Relaxed structures: I4/mmm SrGa4(101) on P63/mmc AuSn(10-10)

2 cells of SrGa4(101) on 2 of AuSn(10-10), with [010] along [1-210]; the film is strained by −1.6% and −3.0% in the plane and +2.5% along its normal. The learned potential PET-MAD placed the film on the substrate, for up to three pairs of terminations. DFT then relaxed up to 6 Å on each side of the interface, with the rest of the substrate held and the rest of the film rigid, and the same atoms of each slab alone.

The interface (16 Au, 24 Ga, 16 Sn and 6 Sr atoms), relaxed in r2SCAN+rVV10:
62
Lattice="4.3343 0 0 0 11.171 0 0 0 40.32" pbc="T T F"
Sn 0.019 1.395 7.022
Sn 0.019 6.981 7.022
Au 2.187 2.8 8.165
Au 2.185 5.575 8.173
Au 2.187 8.386 8.165
Au 2.185 11.161 8.173
Sn 0.018 4.188 9.279
Sn 0.018 9.774 9.279
Sn 2.168 1.397 10.661
Sn 2.168 6.983 10.661
Au 0 0 11.82
Au 0 2.793 11.82
Au 0 5.585 11.82
Au 0 8.378 11.82
Sn 2.167 4.189 13.071
Sn 2.167 9.775 13.071
Sn 0 1.396 14.322
Sn 0 6.982 14.322
Au 2.167 2.795 15.486
Au 2.167 8.347 15.584
Au 2.167 11.144 15.553
Au 2.167 5.606 15.655
Sn 0 4.253 16.747
Sn 0 9.656 16.74
Sn 2.165 1.446 17.982
Sn 2.166 6.836 18.258
Au 4.333 0.06 19.053
Au 4.332 2.885 19.09
Au 4.333 8.319 19.316
Au 4.332 5.628 20.095
Sn 2.166 10.004 20.236
Sn 2.165 3.86 20.595
Sr 4.332 1.378 22.026
Sr 2.165 7.193 22.007
Ga 4.332 4.872 22.771
Ga 2.165 10.294 22.977
Ga 2.165 3.605 23.472
Ga 4.332 9.226 23.655
Ga 2.165 1.293 24.425
Ga 4.332 6.877 24.448
Ga 2.165 5.638 25.123
Ga 4.332 0.075 25.217
Sr 4.332 3.277 26.105
Sr 2.165 8.82 26.179
Ga 2.166 0.902 27.095
Ga 4.333 6.464 27.112
Ga 2.167 5.228 27.782
Ga 4.334 10.813 27.782
Ga 2.163 2.93 28.665
Ga 4.33 8.515 28.665
Ga 4.329 1.695 29.377
Ga 2.162 7.281 29.377
Sr 4.33 4.921 30.277
Sr 2.163 10.507 30.277
Ga 2.163 2.485 31.272
Ga 4.33 8.071 31.272
Ga 4.331 1.228 32.102
Ga 2.164 6.814 32.102
Ga 2.155 4.498 32.92
Ga 4.322 10.083 32.92
Ga 4.327 3.389 33.361
Ga 2.16 8.974 33.361

The strained slab of I4/mmm SrGa4(101) alone (24 Ga and 6 Sr atoms), relaxed in r2SCAN+rVV10:
30
Lattice="4.3343 0 0 0 11.171 0 0 0 25.6" pbc="T T F"
Sr 4.325 1.468 7.208
Sr 2.158 7.053 7.208
Ga 4.325 4.766 7.805
Ga 2.158 10.352 7.805
Ga 2.158 3.625 8.539
Ga 4.325 9.21 8.538
Ga 2.158 1.293 9.512
Ga 4.325 6.879 9.512
Ga 4.325 0.012 10.173
Ga 2.158 5.598 10.173
Sr 4.326 3.261 11.16
Sr 2.159 8.847 11.16
Ga 2.161 0.903 12.161
Ga 4.328 6.489 12.161
Ga 2.162 5.251 12.79
Ga 4.329 10.837 12.79
Ga 2.158 2.954 13.672
Ga 4.325 8.539 13.672
Ga 4.324 1.719 14.384
Ga 2.157 7.305 14.384
Sr 4.325 4.945 15.284
Sr 2.158 10.531 15.284
Ga 2.158 2.509 16.279
Ga 4.325 8.094 16.279
Ga 4.326 1.252 17.109
Ga 2.159 6.837 17.109
Ga 2.15 4.521 17.927
Ga 4.317 10.107 17.927
Ga 4.323 3.413 18.368
Ga 2.156 8.998 18.368

The interface (16 Au, 24 Ga, 16 Sn and 6 Sr atoms), relaxed in r2SCAN+rVV10:
62
Lattice="4.3343 0 0 0 11.171 0 0 0 40.32" pbc="T T F"
Sn 0.019 1.395 7.241
Sn 0.019 6.981 7.241
Au 2.187 2.8 8.383
Au 2.185 5.575 8.391
Au 2.187 8.386 8.383
Au 2.185 11.161 8.391
Sn 0.018 4.188 9.497
Sn 0.018 9.774 9.497
Sn 2.168 1.397 10.88
Sn 2.168 6.983 10.88
Au 0 0 12.038
Au 0 2.793 12.038
Au 0 5.585 12.038
Au 0 8.378 12.038
Sn 2.167 4.189 13.289
Sn 2.167 9.775 13.289
Sn 0 1.396 14.54
Sn 0 6.982 14.54
Au 2.199 2.787 15.779
Au 2.208 5.569 15.785
Au 2.135 8.373 15.778
Au 2.126 11.155 15.786
Sn 0.033 4.207 17.049
Sn 4.301 9.797 17.051
Sn 2.134 1.348 18.239
Sn 2.203 6.936 18.236
Au 4.19 2.759 19.432
Au 0.147 8.346 19.429
Au 0.151 0.001 19.662
Au 4.191 5.587 19.652
Sn 2.042 4.054 20.739
Sn 2.297 9.632 20.74
Ga 3.377 1.696 21.785
Ga 0.954 7.277 21.781
Ga 1.189 0.519 22.355
Ga 3.143 6.107 22.361
Ga 3.193 3.91 23.502
Ga 1.137 9.495 23.5
Ga 1.025 2.633 23.938
Ga 3.306 8.219 23.941
Sr 3.279 0.325 25.015
Sr 1.052 5.91 25.015
Ga 3.237 3.529 26.087
Ga 1.093 9.114 26.085
Ga 1.081 2.265 26.627
Ga 3.249 7.851 26.629
Ga 1.084 0.011 27.591
Ga 3.251 5.596 27.591
Ga 1.083 4.363 28.208
Ga 3.251 9.948 28.208
Sr 3.248 1.995 29.211
Sr 1.081 7.58 29.211
Ga 3.245 5.253 30.197
Ga 1.078 10.838 30.197
Ga 1.077 3.981 30.818
Ga 3.244 9.566 30.818
Ga 1.077 1.644 31.829
Ga 3.244 7.229 31.829
Ga 3.244 0.502 32.562
Ga 1.077 6.087 32.562
Sr 3.241 3.777 33.136
Sr 1.073 9.362 33.136

The strained slab of I4/mmm SrGa4(101) alone (24 Ga and 6 Sr atoms), relaxed in r2SCAN+rVV10:
30
Lattice="4.3343 0 0 0 11.171 0 0 0 25.6" pbc="T T F"
Ga 3.252 1.833 7.212
Ga 1.074 7.419 7.212
Ga 1.085 0.704 7.632
Ga 3.242 6.289 7.632
Ga 3.242 3.994 8.483
Ga 1.08 9.579 8.483
Ga 1.076 2.703 9.291
Ga 3.247 8.288 9.291
Sr 3.247 0.287 10.335
Sr 1.079 5.873 10.335
Ga 3.247 3.529 11.206
Ga 1.079 9.114 11.206
Ga 1.08 2.274 11.91
Ga 3.246 7.86 11.91
Ga 3.249 5.561 12.82
Ga 1.082 11.147 12.82
Ga 1.082 4.328 13.437
Ga 3.249 9.913 13.437
Sr 3.246 1.96 14.439
Sr 1.079 7.545 14.439
Ga 3.243 5.218 15.425
Ga 1.076 10.803 15.425
Ga 1.075 3.946 16.046
Ga 3.242 9.531 16.046
Ga 1.076 1.608 17.058
Ga 3.243 7.194 17.058
Ga 3.242 0.467 17.791
Ga 1.075 6.052 17.791
Sr 3.239 3.742 18.364
Sr 1.072 9.327 18.364

The interface (16 Au, 24 Ga, 16 Sn and 6 Sr atoms), relaxed in r2SCAN+rVV10:
62
Lattice="4.3343 0 0 0 11.171 0 0 0 40.32" pbc="T T F"
Sn 0.019 1.395 7.09
Sn 0.019 6.981 7.09
Au 2.187 2.8 8.232
Au 2.185 5.575 8.24
Au 2.187 8.386 8.232
Au 2.185 11.161 8.24
Sn 0.018 4.188 9.346
Sn 0.018 9.774 9.346
Sn 2.168 1.397 10.728
Sn 2.168 6.983 10.728
Au 0 0 11.887
Au 0 2.793 11.887
Au 0 5.585 11.887
Au 0 8.378 11.887
Sn 2.167 4.189 13.138
Sn 2.167 9.775 13.138
Sn 0 1.396 14.389
Sn 0 6.982 14.389
Au 2.133 2.796 15.624
Au 2.203 8.381 15.624
Au 2.205 0 15.65
Au 2.13 5.585 15.651
Sn 4.307 4.19 16.858
Sn 0.029 9.773 16.855
Sn 2.179 1.404 18.109
Sn 2.163 6.986 18.11
Au 4.253 2.804 19.335
Au 0.089 8.389 19.333
Au 0.091 0.028 19.36
Au 4.252 5.613 19.371
Sn 2.028 4.15 20.534
Sn 2.314 9.742 20.529
Ga 0.843 1.592 21.609
Ga 3.522 7.186 21.613
Ga 3.054 0.516 22.397
Ga 1.317 6.105 22.397
Sr 3.358 3.738 23.53
Sr 1.034 9.32 23.54
Ga 1.112 1.444 24.455
Ga 3.284 7.028 24.455
Ga 3.278 0.177 25.04
Ga 1.119 5.763 25.041
Ga 1.128 3.508 26.063
Ga 3.262 9.094 26.065
Ga 3.288 2.239 26.619
Ga 1.103 7.825 26.622
Sr 3.281 5.547 27.665
Sr 1.114 11.133 27.665
Ga 1.116 3.204 28.679
Ga 3.283 8.789 28.679
Ga 3.285 1.916 29.259
Ga 1.118 7.501 29.259
Ga 1.108 5.259 30.269
Ga 3.275 10.844 30.269
Ga 3.274 3.99 30.742
Ga 1.107 9.576 30.742
Sr 1.115 1.621 31.928
Sr 3.282 7.206 31.928
Ga 1.112 4.945 33.037
Ga 3.279 10.53 33.037
Ga 3.281 3.763 33.32
Ga 1.114 9.348 33.32

The strained slab of I4/mmm SrGa4(101) alone (24 Ga and 6 Sr atoms), relaxed in r2SCAN+rVV10:
30
Lattice="4.3343 0 0 0 11.171 0 0 0 25.6" pbc="T T F"
Ga 1.114 1.542 7.163
Ga 3.282 7.129 7.163
Ga 3.282 0.393 7.337
Ga 1.115 5.982 7.337
Sr 3.287 3.732 8.535
Sr 1.12 9.318 8.539
Ga 1.126 1.403 9.76
Ga 3.292 6.987 9.761
Ga 3.293 0.141 10.133
Ga 1.126 5.726 10.132
Ga 1.119 3.508 11.192
Ga 3.287 9.093 11.193
Ga 3.287 2.209 11.746
Ga 1.12 7.795 11.746
Sr 3.289 5.471 12.784
Sr 1.122 11.056 12.784
Ga 1.124 3.127 13.797
Ga 3.292 8.713 13.797
Ga 3.293 1.839 14.378
Ga 1.126 7.425 14.378
Ga 1.116 5.182 15.388
Ga 3.283 10.768 15.388
Ga 3.282 3.913 15.861
Ga 1.115 9.499 15.861
Sr 1.123 1.544 17.047
Sr 3.29 7.13 17.047
Ga 1.12 4.868 18.156
Ga 3.288 10.454 18.156
Ga 3.289 3.686 18.439
Ga 1.122 9.272 18.439
